Relaxed crystal structures

MgPd2Sb (Fm-3m), relaxed in PBE:
{"group": "Fm-3m", "cell": {"a": 6.551}, "sites": [["Mg", "4a", 0, 0, 0], ["Sb", "4b", 0.5, 0.5, 0.5], ["Pd", "8c", 0.25, 0.25, 0.25]]}

Ta6PdSb (Pm-3), relaxed in r2SCAN:
{"group": "Pm-3", "cell": {"a": 5.226}, "sites": [["Pd", "1a", 0, 0, 0], ["Sb", "1b", 0.5, 0.5, 0.5], ["Ta", "6f", 0.2479, 0, 0.5]]}

Ti6SbSe (Pm-3), relaxed in PBE:
{"group": "Pm-3", "cell": {"a": 5.131}, "sites": [["Se", "1a", 0, 0, 0], ["Sb", "1b", 0.5, 0.5, 0.5], ["Ti", "6f", 0.2479, 0, 0.5]]}

Zr6PdSb2 (P-62m), relaxed in PBE:
{"group": "P-62m", "cell": {"a": 7.871, "c": 3.702}, "sites": [["Zr", "3g", 0.2516, 0, 0.5], ["Zr", "3f", 0.5943, 0, 0], ["Pd", "1a", 0, 0, 0], ["Sb", "2d", "1/3", "2/3", 0.5]]}

Zr6Sb2Se (P-62m), relaxed in r2SCAN:
{"group": "P-62m", "cell": {"a": 7.675, "c": 3.819}, "sites": [["Zr", "3g", 0.2495, 0, 0.5], ["Zr", "3f", 0.6097, 0, 0], ["Se", "1a", 0, 0, 0], ["Sb", "2d", "1/3", "2/3", 0.5]]}

Ti4PdSb (I422), relaxed in r2SCAN:
{"group": "I422", "cell": {"a": 6.37, "c": 5.345}, "sites": [["Pd", "2a", 0, 0, 0], ["Sb", "2b", 0, 0, 0.5], ["Ti", "8j", 0.1487, 0.6487, 0.25]]}

Zr4PdSb (I422), relaxed in r2SCAN:
{"group": "I422", "cell": {"a": 6.794, "c": 5.591}, "sites": [["Pd", "2a", 0, 0, 0], ["Sb", "2b", 0, 0, 0.5], ["Zr", "8j", 0.1527, 0.6527, 0.25]]}

TiPdSb (F-43m), relaxed in PBE:
{"group": "F-43m", "cell": {"a": 6.247}, "sites": [["Ti", "4a", 0, 0, 0], ["Sb", "4b", 0.5, 0.5, 0.5], ["Pd", "4c", 0.25, 0.25, 0.25]]}

PdSeS (P213), relaxed in r2SCAN:
{"group": "P2_13", "cell": {"a": 6.085}, "sites": [["Pd", "4a", 0.2577, 0.2577, 0.2577], ["Se", "4a", 0.6427, 0.6427, 0.6427], ["S", "4a", 0.853, 0.853, 0.853]]}
